Relaxed surfaces of IrFe2Au5 (P4/mmm)

Miller indices refer to the conventional cell with roughly a = 2.9 Å, c = 15.0 Å. A slab's termination, or an adsorbate's site, needn't be the most stable one. Unless it was free, the lattice is the bulk crystal's, which may come from another functional.

A (001) slab (10 Au, 4 Fe and 2 Ir atoms), relaxed in r2SCAN with the first 8 atoms held:
16
Lattice="4.0528 0 0 0 4.0528 0 0 0 27.6803" pbc="T T F"
Au 0 0 11.433
Au 2.026 2.026 11.433
Fe 2.026 0 13.271
Fe 0 2.026 13.271
Ir 0 0 14.899
Ir 2.026 2.026 14.899
Fe 2.026 0 16.526
Fe 0 2.026 16.526
Au 0 0 7.188
Au 2.026 2.026 7.188
Au 2.026 0 9.285
Au 0 2.026 9.285
Au 0 0 18.386
Au 2.026 2.026 18.386
Au 2.026 0 20.526
Au 0 2.026 20.526

A (001) slab (10 Au, 4 Fe and 2 Ir atoms), relaxed in r2SCAN with the first 6 atoms held:
16
Lattice="4.0528 0 0 0 4.0528 0 0 0 27.6414" pbc="T T F"
Au 2.026 0 11.394
Au 0 2.026 11.394
Au 0 0 13.55
Au 2.026 2.026 13.55
Fe 2.026 0 15.388
Fe 0 2.026 15.388
Au 2.026 0 7.172
Au 0 2.026 7.172
Au 0 0 9.27
Au 2.026 2.026 9.27
Ir 0 0 17.006
Ir 2.026 2.026 17.006
Fe 2.026 0 18.633
Fe 0 2.026 18.633
Au 0 0 20.466
Au 2.026 2.026 20.466
